Relaxed structures from a DFT study of Ru(EtCp)2 adsorbed on bare Ti(0001)

They can include metastable forms and reference structures, such as a clean host or a free molecule. Learned potentials proposed many of the starting structures, and made any amorphous part.

A slab (C14H18RuTi64, net moment 6.8 μB), relaxed in r2SCAN+rVV10 with the first 32 atoms held:
97
Lattice="11.7103 0 0 -5.8552 10.1414 0 0 0 31" pbc="T T F"
Ti 0 1.69 5
Ti 2.928 1.69 5
Ti 5.855 1.69 5
Ti 8.783 1.69 5
Ti -1.464 4.226 5
Ti 1.464 4.226 5
Ti 4.391 4.226 5
Ti 7.319 4.226 5
Ti -2.928 6.761 5
Ti 0 6.761 5
Ti 2.928 6.761 5
Ti 5.855 6.761 5
Ti -4.391 9.296 5
Ti -1.464 9.296 5
Ti 1.464 9.296 5
Ti 4.391 9.296 5
Ti 1.464 0.845 7.313
Ti 4.391 0.845 7.313
Ti 7.319 0.845 7.313
Ti 10.246 0.845 7.313
Ti 0 3.381 7.313
Ti 2.928 3.381 7.313
Ti 5.855 3.381 7.313
Ti 8.783 3.381 7.313
Ti -1.464 5.916 7.313
Ti 1.464 5.916 7.313
Ti 4.391 5.916 7.313
Ti 7.319 5.916 7.313
Ti -2.928 8.451 7.313
Ti 0 8.451 7.313
Ti 2.928 8.451 7.313
Ti 5.855 8.451 7.313
Ti 5.888 1.67 9.682
Ti -1.412 4.24 9.738
Ti 7.334 4.243 9.699
Ti 5.826 6.662 9.747
Ti -2.973 6.764 9.723
Ti -0.006 6.777 9.699
Ti 3 6.807 9.741
Ti -4.337 9.289 9.731
Ti -1.445 9.28 9.727
Ti 1.472 9.257 9.699
Ti -0.038 1.673 9.827
Ti 2.916 1.713 9.774
Ti 8.843 1.665 9.759
Ti 1.484 4.143 9.817
Ti 4.25 4.172 9.836
Ti 4.376 9.401 9.787
Ti 5.888 3.377 11.835
Ti 1.481 5.915 11.825
Ti 5.824 8.408 11.832
Ti 7.327 0.802 11.856
Ti 4.383 0.893 11.924
Ti 8.762 3.403 11.897
Ti 7.329 5.911 11.939
Ti -1.468 5.976 11.859
Ti 0.061 8.448 11.906
Ti -2.859 8.458 11.939
Ti 2.945 8.51 11.938
Ti 4.334 5.857 11.967
Ti 1.462 0.75 12.071
Ti -0.066 3.391 12.109
Ti 10.292 0.957 12.281
Ti 2.794 3.173 12.318
C -2.931 10.06 13.534
C 9.914 2.869 13.69
C 3.546 1.338 13.77
H 4.679 1.244 13.923
H 8.874 3.334 13.886
H -2.255 9.229 13.876
H -0.49 4.698 14.144
H 4.15 4.262 14.166
H 9.518 0.67 14.259
Ru 0.638 1.896 14.266
C 10.161 1.568 14.425
C -0.681 3.64 14.372
C -4.145 10.12 14.448
H -4.678 9.197 14.652
H 2.59 4.741 14.886
C 2.84 1.922 14.952
C 3.582 4.345 15.118
C 1.981 0.922 15.504
C -1 1.83 15.735
C -0.465 3.145 15.718
H 4.123 5.079 15.717
C 3.489 2.986 15.793
H 4.502 2.649 16.06
H 1.689 0.827 16.542
H 0.979 4.472 16.538
H 10.713 1.141 16.568
H 2.936 3.082 16.731
C 0.067 3.958 16.856
H -0.658 4.755 17.063
H 1.043 2.372 17.977
C 0.317 3.17 18.134
H -0.605 2.715 18.5
H 0.7 3.821 18.92

A slab (C14H18RuTi64, net moment 6.8 μB), relaxed in r2SCAN+rVV10 with the first 32 atoms held:
97
Lattice="11.7103 0 0 -5.8552 10.1414 0 0 0 31" pbc="T T F"
Ti 0 1.69 5
Ti 2.928 1.69 5
Ti 5.855 1.69 5
Ti 8.783 1.69 5
Ti -1.464 4.226 5
Ti 1.464 4.226 5
Ti 4.391 4.226 5
Ti 7.319 4.226 5
Ti -2.928 6.761 5
Ti 0 6.761 5
Ti 2.928 6.761 5
Ti 5.855 6.761 5
Ti -4.391 9.296 5
Ti -1.464 9.296 5
Ti 1.464 9.296 5
Ti 4.391 9.296 5
Ti 1.464 0.845 7.313
Ti 4.391 0.845 7.313
Ti 7.319 0.845 7.313
Ti 10.246 0.845 7.313
Ti 0 3.381 7.313
Ti 2.928 3.381 7.313
Ti 5.855 3.381 7.313
Ti 8.783 3.381 7.313
Ti -1.464 5.916 7.313
Ti 1.464 5.916 7.313
Ti 4.391 5.916 7.313
Ti 7.319 5.916 7.313
Ti -2.928 8.451 7.313
Ti 0 8.451 7.313
Ti 2.928 8.451 7.313
Ti 5.855 8.451 7.313
Ti -2.888 6.624 9.614
Ti 8.785 1.639 9.726
Ti 5.822 1.741 9.733
Ti 7.27 4.229 9.68
Ti 2.936 6.743 9.738
Ti -0.027 6.811 9.698
Ti 1.48 9.265 9.722
Ti -4.441 9.363 9.725
Ti 0.009 1.731 9.838
Ti 2.969 1.686 9.771
Ti -1.37 4.191 9.756
Ti 1.393 4.186 9.799
Ti 4.421 4.312 9.755
Ti 4.457 9.291 9.821
Ti -1.391 9.372 9.76
Ti 5.938 6.939 9.853
Ti -3.005 8.274 11.701
Ti 8.749 3.406 11.85
Ti 7.241 0.818 11.855
Ti 5.865 3.405 11.923
Ti 2.966 3.458 11.915
Ti -1.412 5.922 11.879
Ti 1.422 5.92 11.882
Ti 7.39 5.897 11.878
Ti 0.039 8.427 11.946
Ti 2.961 8.465 11.9
Ti 4.417 0.853 12.026
Ti 4.459 6.053 11.954
Ti 1.603 0.904 12.101
Ti 10.194 0.913 12.087
Ti -0.063 3.296 12.281
Ti 5.99 8.73 12.325
C -3.727 9.122 13.506
C 9.761 2.666 13.649
C 2.963 0.266 13.703
H -3.026 8.22 13.66
H 8.824 3.325 13.825
H -1.812 10.134 13.911
H 8.872 0.595 14.071
H 3.865 3.254 14.139
Ru 0.113 1.085 14.275
C 9.658 1.32 14.334
H -0.304 4.147 14.261
C -0.724 3.125 14.413
C -4.828 9.178 14.524
H 2.233 3.747 14.681
H 6.343 8.267 14.803
C 2.305 0.935 14.872
C 3.193 3.34 15.014
C 1.394 0.021 15.505
C 10.167 1.402 15.684
C 3.024 1.983 15.676
C -0.703 2.543 15.743
H 3.669 4.068 15.676
H 4.022 1.593 15.927
H 9.941 0.72 16.491
H 2.499 2.106 16.627
H -4.713 10.137 16.557
H 0.903 3.574 16.683
C -0.089 3.195 16.941
H -0.689 4.087 17.163
H 0.593 1.438 18.028
C -0.026 2.322 18.186
H -1.021 1.984 18.479
H 0.396 2.879 19.024

A slab (C14H18RuTi64, net moment 9 μB), relaxed in r2SCAN+rVV10 with the first 32 atoms held:
97
Lattice="11.7103 0 0 -5.8552 10.1414 0 0 0 31" pbc="T T F"
Ti 0 1.69 5
Ti 2.928 1.69 5
Ti 5.855 1.69 5
Ti 8.783 1.69 5
Ti -1.464 4.226 5
Ti 1.464 4.226 5
Ti 4.391 4.226 5
Ti 7.319 4.226 5
Ti -2.928 6.761 5
Ti 0 6.761 5
Ti 2.928 6.761 5
Ti 5.855 6.761 5
Ti -4.391 9.296 5
Ti -1.464 9.296 5
Ti 1.464 9.296 5
Ti 4.391 9.296 5
Ti 1.464 0.845 7.313
Ti 4.391 0.845 7.313
Ti 7.319 0.845 7.313
Ti 10.246 0.845 7.313
Ti 0 3.381 7.313
Ti 2.928 3.381 7.313
Ti 5.855 3.381 7.313
Ti 8.783 3.381 7.313
Ti -1.464 5.916 7.313
Ti 1.464 5.916 7.313
Ti 4.391 5.916 7.313
Ti 7.319 5.916 7.313
Ti -2.928 8.451 7.313
Ti 0 8.451 7.313
Ti 2.928 8.451 7.313
Ti 5.855 8.451 7.313
Ti 2.924 1.648 9.73
Ti 8.892 1.697 9.685
Ti 5.741 1.768 9.688
Ti 1.491 4.242 9.749
Ti 4.443 4.224 9.75
Ti -2.909 6.732 9.742
Ti 5.874 6.762 9.697
Ti 1.466 9.186 9.712
Ti -4.391 9.275 9.711
Ti 4.363 9.301 9.743
Ti -0.011 1.648 9.774
Ti 7.278 4.091 9.819
Ti -1.519 4.255 9.768
Ti -0.076 6.761 9.798
Ti 2.943 6.796 9.767
Ti -1.384 9.396 9.793
Ti 7.229 0.915 11.727
Ti 1.499 0.795 11.902
Ti 0.009 3.389 11.886
Ti 2.956 3.364 11.947
Ti 4.427 5.918 11.881
Ti 7.327 5.887 11.887
Ti 1.476 5.988 11.941
Ti 5.844 8.445 11.912
Ti -2.866 8.459 11.879
Ti 8.788 3.253 12.006
Ti -1.498 5.891 12.003
Ti 0.047 8.463 12.018
Ti 10.227 0.782 12.078
Ti 2.941 8.549 12.079
Ti 4.427 0.915 12.188
Ti 5.792 3.401 12.27
H 4.526 9.208 13.047
H 1.481 7.586 13.051
C 8.274 0.164 13.452
C 8.644 1.611 13.468
C 4.122 2.629 13.708
H 3.144 3.097 14.024
H 3.661 0.389 14.078
H 5.588 4.336 14.224
C 4.349 1.243 14.324
Ru 6.619 1.463 14.404
C 5.318 3.266 14.406
C 2.177 9.937 14.832
C 8.654 2.006 14.871
H 8.937 2.988 15.226
H 1.904 8.944 15.166
C 8.355 0.88 15.699
C 4.88 1.369 15.664
C 5.485 2.668 15.708
H -2.079 8.907 15.721
H -0.336 8.791 15.93
C -1.261 9.105 16.418
H 5.959 3.123 16.567
C 4.649 0.435 16.808
C 8.44 0.798 17.192
H 3.699 0.719 17.281
H -1.419 8.479 17.297
H 9.295 0.152 17.427
H 7.564 0.271 17.581
H 5.421 0.603 17.566
H 9.544 2.622 17.583
H 7.797 2.817 17.691
C 8.621 2.134 17.9
H 8.674 1.992 18.98

The free adsorbate (C14H18Ru), relaxed in r2SCAN+rVV10:
33
C14H18Ru
Ru -0.436 -0.797 -0.74
C 1.541 -0.798 -1.653
C 1.686 -0.64 -0.235
C 2.358 0.49 0.481
C 2.389 1.792 -0.309
C 1.134 -1.812 0.374
C 0.658 -2.682 -0.654
C 0.909 -2.052 -1.909
H 1.854 -0.088 -2.402
H 1.857 0.647 1.44
H 3.386 0.191 0.723
H 2.99 1.692 -1.214
H 2.819 2.599 0.285
H 1.381 2.082 -0.61
H 1.096 -2.007 1.436
H 0.191 -3.644 -0.507
H 0.665 -2.452 -2.881
C -2.298 -0.587 0.369
C -1.661 0.694 0.286
C -1.239 1.567 1.427
C -0.966 0.807 2.719
C -1.568 1.025 -1.105
C -2.142 -0.037 -1.868
C -2.593 -1.036 -0.954
H -2.518 -1.126 1.278
H -0.348 2.128 1.129
H -2.02 2.315 1.608
H -0.227 0.021 2.554
H -1.873 0.336 3.101
H -0.592 1.478 3.493
H -1.142 1.934 -1.504
H -2.219 -0.077 -2.943
H -3.071 -1.967 -1.216

A slab (C14H18RuTi64, net moment 9.2 μB), relaxed in rev-vdW-DF2 with the first 32 atoms held:
97
Lattice="11.6682 0 0 -5.8341 10.1049 0 0 0 30.8884" pbc="T T F"
Ti 0 1.684 4.982
Ti 2.917 1.684 4.982
Ti 5.834 1.684 4.982
Ti 8.751 1.684 4.982
Ti -1.459 4.211 4.982
Ti 1.459 4.211 4.982
Ti 4.375 4.211 4.982
Ti 7.293 4.211 4.982
Ti -2.917 6.737 4.982
Ti 0 6.737 4.982
Ti 2.917 6.737 4.982
Ti 5.834 6.737 4.982
Ti -4.375 9.262 4.982
Ti -1.459 9.262 4.982
Ti 1.459 9.262 4.982
Ti 4.375 9.262 4.982
Ti 1.459 0.842 7.287
Ti 4.375 0.842 7.287
Ti 7.293 0.842 7.287
Ti 10.209 0.842 7.287
Ti 0 3.369 7.287
Ti 2.918 3.369 7.287
Ti 5.834 3.369 7.287
Ti 8.751 3.369 7.287
Ti -1.459 5.895 7.287
Ti 1.459 5.895 7.287
Ti 4.375 5.895 7.287
Ti 7.293 5.895 7.287
Ti -2.917 8.421 7.287
Ti 0 8.421 7.287
Ti 2.918 8.421 7.287
Ti 5.834 8.421 7.287
Ti 5.884 1.702 9.595
Ti 7.26 4.252 9.592
Ti 5.81 6.649 9.639
Ti -2.971 6.697 9.624
Ti -0.047 6.769 9.623
Ti 2.989 6.784 9.628
Ti 1.464 9.236 9.646
Ti 8.819 1.642 9.67
Ti -0.049 1.699 9.719
Ti 2.892 1.705 9.673
Ti 1.461 4.114 9.722
Ti -1.396 4.252 9.662
Ti -4.351 9.238 9.689
Ti -1.425 9.266 9.654
Ti 4.393 9.377 9.736
Ti 4.208 4.141 9.825
Ti 1.478 5.887 11.693
Ti 7.29 0.836 11.778
Ti 4.404 0.96 11.837
Ti 5.885 3.356 11.778
Ti 8.691 3.378 11.784
Ti 7.282 5.892 11.818
Ti -1.463 5.96 11.795
Ti 5.777 8.338 11.798
Ti -2.802 8.407 11.824
Ti 0.053 8.402 11.835
Ti 2.939 8.447 11.844
Ti 4.308 5.904 11.858
Ti 1.461 0.739 11.992
Ti -0.095 3.401 12.063
Ti 10.207 0.921 12.208
Ti 2.72 3.166 12.191
C -2.941 9.987 13.421
C 9.83 2.834 13.585
C 3.467 1.318 13.664
H -2.212 9.158 13.716
H 4.625 1.259 13.798
H 8.785 3.31 13.775
H 9.397 0.622 14.139
H 4.083 4.191 14.053
H -0.492 4.648 14.051
Ru 0.589 1.82 14.184
C 10.058 1.521 14.32
C -0.713 3.584 14.284
C -4.138 9.99 14.356
H -4.659 9.048 14.551
H 2.521 4.686 14.79
C 2.785 1.856 14.881
C 3.521 4.284 15.018
C 1.942 0.832 15.423
C 10.599 1.769 15.641
C -0.517 3.084 15.637
H 4.077 5.031 15.604
C 3.434 2.929 15.713
H 4.457 2.596 15.98
H 1.647 0.717 16.466
H 10.578 1.072 16.477
H 0.915 4.43 16.472
H 2.884 3.037 16.662
C 0.003 3.895 16.787
H -0.739 4.688 16.998
H 1.014 2.318 17.916
C 0.26 3.104 18.067
H -0.66 2.62 18.426
H 0.621 3.766 18.866

A slab (C14H18RuTi64, net moment 2.6 μB), relaxed in vdW-DF2 with the first 32 atoms held:
97
Lattice="11.8977 0 0 -5.9488 10.3037 0 0 0 31.496" pbc="T T F"
Ti 0 1.717 5.08
Ti 2.975 1.717 5.08
Ti 5.949 1.717 5.08
Ti 8.924 1.717 5.08
Ti -1.487 4.294 5.08
Ti 1.487 4.294 5.08
Ti 4.461 4.294 5.08
Ti 7.436 4.294 5.08
Ti -2.975 6.869 5.08
Ti 0 6.869 5.08
Ti 2.975 6.869 5.08
Ti 5.949 6.869 5.08
Ti -4.461 9.445 5.08
Ti -1.487 9.445 5.08
Ti 1.487 9.445 5.08
Ti 4.461 9.445 5.08
Ti 1.487 0.859 7.43
Ti 4.461 0.859 7.43
Ti 7.436 0.859 7.43
Ti 10.41 0.859 7.43
Ti 0 3.435 7.43
Ti 2.975 3.435 7.43
Ti 5.949 3.435 7.43
Ti 8.924 3.435 7.43
Ti -1.487 6.011 7.43
Ti 1.487 6.011 7.43
Ti 4.461 6.011 7.43
Ti 7.436 6.011 7.43
Ti -2.975 8.586 7.43
Ti 0 8.586 7.43
Ti 2.975 8.586 7.43
Ti 5.949 8.586 7.43
Ti 5.973 1.729 9.787
Ti 7.44 4.321 9.788
Ti 5.914 6.758 9.825
Ti -3.021 6.878 9.818
Ti -0.008 6.881 9.812
Ti 3.039 6.912 9.823
Ti 1.493 9.424 9.813
Ti -0.04 1.704 9.918
Ti 2.939 1.725 9.885
Ti 9.002 1.709 9.87
Ti 1.488 4.208 9.916
Ti -1.449 4.322 9.867
Ti -4.429 9.42 9.888
Ti -1.471 9.446 9.862
Ti 4.449 9.565 9.911
Ti 4.297 4.222 9.99
Ti 7.441 0.847 11.971
Ti 5.998 3.451 11.987
Ti 1.522 5.985 11.957
Ti 7.437 6.025 12.033
Ti -1.491 6.096 12.002
Ti 5.869 8.505 11.99
Ti 0.069 8.56 12.041
Ti 4.5 0.969 12.094
Ti 8.859 3.452 12.064
Ti 4.383 5.999 12.086
Ti -2.862 8.591 12.109
Ti 2.988 8.617 12.065
Ti 1.465 0.744 12.256
Ti -0.086 3.426 12.261
Ti 2.804 3.23 12.399
Ti 10.43 0.936 12.45
C -2.953 10.248 13.771
C 10.015 2.924 13.929
C 3.662 1.365 14.023
H 8.96 3.349 14.102
H -2.286 9.398 14.075
H 4.785 1.278 14.155
Ru 0.635 1.958 14.448
H 9.638 0.714 14.507
H -0.676 4.805 14.466
C -0.809 3.738 14.646
C 1.8 0.003 14.716
C 10.27 1.61 14.663
H 4.295 4.45 14.661
H -4.69 9.395 14.938
C 3.003 1.93 15.244
H 2.751 4.817 15.445
C 3.748 4.404 15.612
C 2.068 0.981 15.744
C -1.078 1.878 15.981
C -0.578 3.208 15.981
C 3.674 2.957 16.14
H 4.7 2.611 16.336
H 4.279 5.051 16.316
H 1.718 0.93 16.767
H 10.838 1.179 16.804
H 0.854 4.567 16.812
H 3.16 2.961 17.105
C -0.039 4.023 17.137
H -0.783 4.796 17.372
H 1.039 2.475 18.256
C 0.267 3.229 18.422
H -0.626 2.72 18.794
H 0.619 3.9 19.207

A slab (C14H18RuTi64, net moment 9.4 μB), relaxed in rev-vdW-DF2 with the first 32 atoms held:
97
Lattice="11.6682 0 0 -5.8341 10.1049 0 0 0 30.8884" pbc="T T F"
Ti 0 1.684 4.982
Ti 2.917 1.684 4.982
Ti 5.834 1.684 4.982
Ti 8.751 1.684 4.982
Ti -1.459 4.211 4.982
Ti 1.459 4.211 4.982
Ti 4.375 4.211 4.982
Ti 7.293 4.211 4.982
Ti -2.917 6.737 4.982
Ti 0 6.737 4.982
Ti 2.917 6.737 4.982
Ti 5.834 6.737 4.982
Ti -4.375 9.262 4.982
Ti -1.459 9.262 4.982
Ti 1.459 9.262 4.982
Ti 4.375 9.262 4.982
Ti 1.459 0.842 7.287
Ti 4.375 0.842 7.287
Ti 7.293 0.842 7.287
Ti 10.209 0.842 7.287
Ti 0 3.369 7.287
Ti 2.918 3.369 7.287
Ti 5.834 3.369 7.287
Ti 8.751 3.369 7.287
Ti -1.459 5.895 7.287
Ti 1.459 5.895 7.287
Ti 4.375 5.895 7.287
Ti 7.293 5.895 7.287
Ti -2.917 8.421 7.287
Ti 0 8.421 7.287
Ti 2.918 8.421 7.287
Ti 5.834 8.421 7.287
Ti 8.847 1.688 9.638
Ti 5.692 1.772 9.601
Ti 1.451 4.224 9.634
Ti -2.92 6.696 9.646
Ti 5.843 6.727 9.637
Ti 1.45 9.138 9.64
Ti -4.387 9.28 9.638
Ti 2.891 1.634 9.666
Ti -0.022 1.672 9.694
Ti 4.403 4.228 9.665
Ti -1.506 4.253 9.678
Ti -0.096 6.76 9.697
Ti 2.942 6.771 9.691
Ti 4.347 9.275 9.662
Ti -1.371 9.359 9.713
Ti 7.232 4.086 9.757
Ti 7.15 0.907 11.652
Ti 1.471 0.814 11.823
Ti 0.023 3.401 11.798
Ti 4.416 5.877 11.807
Ti 7.317 5.884 11.805
Ti 1.467 5.956 11.809
Ti -2.873 8.422 11.757
Ti 5.832 8.418 11.805
Ti 8.783 3.253 11.901
Ti 2.912 3.36 11.856
Ti -1.486 5.898 11.881
Ti 0.049 8.438 11.929
Ti 10.217 0.761 11.997
Ti 2.94 8.521 11.98
Ti 4.394 0.869 12.126
Ti 5.749 3.403 12.179
H 1.491 7.542 12.953
H 4.521 9.152 12.963
C 8.279 0.165 13.34
C 8.627 1.622 13.355
C 4.082 2.616 13.614
H 3.083 3.086 13.91
H 3.621 0.37 14.015
H 5.536 4.352 14.12
C 4.311 1.236 14.251
Ru 6.592 1.468 14.312
C 5.27 3.274 14.313
C 2.182 9.908 14.727
C 8.628 2.025 14.764
H 8.915 3.016 15.117
H 1.912 8.907 15.066
C 8.34 0.893 15.597
C 4.853 1.374 15.59
C 5.453 2.683 15.62
H -2.056 8.851 15.67
H -0.303 8.755 15.911
C -1.246 9.071 16.381
H 5.927 3.154 16.48
C 4.626 0.45 16.749
C 8.436 0.81 17.094
H 3.665 0.732 17.22
H 9.309 0.17 17.322
H -1.413 8.454 17.275
H 7.564 0.263 17.49
H 5.399 0.638 17.513
H 9.516 2.664 17.48
H 7.754 2.82 17.619
C 8.602 2.148 17.81
H 8.676 1.999 18.896

A slab (C14H18RuTi64, net moment 2.9 μB), relaxed in vdW-DF2 with the first 32 atoms held:
97
Lattice="11.8977 0 0 -5.9488 10.3037 0 0 0 31.496" pbc="T T F"
Ti 0 1.717 5.08
Ti 2.975 1.717 5.08
Ti 5.949 1.717 5.08
Ti 8.924 1.717 5.08
Ti -1.487 4.294 5.08
Ti 1.487 4.294 5.08
Ti 4.461 4.294 5.08
Ti 7.436 4.294 5.08
Ti -2.975 6.869 5.08
Ti 0 6.869 5.08
Ti 2.975 6.869 5.08
Ti 5.949 6.869 5.08
Ti -4.461 9.445 5.08
Ti -1.487 9.445 5.08
Ti 1.487 9.445 5.08
Ti 4.461 9.445 5.08
Ti 1.487 0.859 7.43
Ti 4.461 0.859 7.43
Ti 7.436 0.859 7.43
Ti 10.41 0.859 7.43
Ti 0 3.435 7.43
Ti 2.975 3.435 7.43
Ti 5.949 3.435 7.43
Ti 8.924 3.435 7.43
Ti -1.487 6.011 7.43
Ti 1.487 6.011 7.43
Ti 4.461 6.011 7.43
Ti 7.436 6.011 7.43
Ti -2.975 8.586 7.43
Ti 0 8.586 7.43
Ti 2.975 8.586 7.43
Ti 5.949 8.586 7.43
Ti 5.821 1.786 9.812
Ti 1.522 4.317 9.83
Ti 4.496 4.296 9.845
Ti -2.947 6.853 9.838
Ti 5.982 6.864 9.811
Ti 1.486 9.344 9.838
Ti -4.483 9.454 9.829
Ti -0.016 1.717 9.857
Ti 2.974 1.694 9.864
Ti 9.003 1.716 9.857
Ti 7.391 4.167 9.95
Ti -1.549 4.316 9.867
Ti -0.066 6.843 9.872
Ti 2.98 6.936 9.88
Ti 4.439 9.442 9.856
Ti -1.444 9.557 9.908
Ti 7.279 0.888 11.942
Ti 1.515 0.843 12.019
Ti 0.05 3.478 12.007
Ti 4.498 6.008 11.983
Ti 7.473 6 12.023
Ti -2.956 8.594 12.008
Ti 5.938 8.567 12.05
Ti 2.99 3.436 12.115
Ti -1.522 5.984 12.104
Ti 1.519 6.076 12.057
Ti 0.003 8.565 12.092
Ti 10.472 0.794 12.199
Ti 8.975 3.324 12.175
Ti 2.992 8.72 12.243
Ti 4.496 0.877 12.409
Ti 5.88 3.47 12.386
H 1.48 7.729 13.16
H 4.627 9.351 13.189
C 8.475 0.245 13.675
C 8.921 1.675 13.694
C 4.201 2.722 13.947
H 3.211 3.188 14.225
H 3.719 0.501 14.429
H 5.603 4.483 14.479
C 4.414 1.346 14.611
Ru 6.804 1.599 14.629
C 5.378 3.419 14.647
C 8.954 2.062 15.107
C 2.307 10.17 15.064
H 1.993 9.19 15.397
H 9.279 3.028 15.468
C 8.623 0.939 15.939
C 5.001 1.507 15.931
C 5.584 2.822 15.95
H -1.986 9.147 16.1
H -0.238 9.062 16.311
H 6.054 3.297 16.799
C -1.167 9.385 16.784
C 4.819 0.588 17.119
C 8.717 0.843 17.447
H 3.876 0.863 17.611
H 9.625 0.272 17.68
H -1.314 8.8 17.693
H 7.885 0.24 17.824
H 5.61 0.789 17.849
H 9.639 2.779 17.882
H 7.879 2.786 18.016
C 8.775 2.189 18.196
H 8.859 2.021 19.271
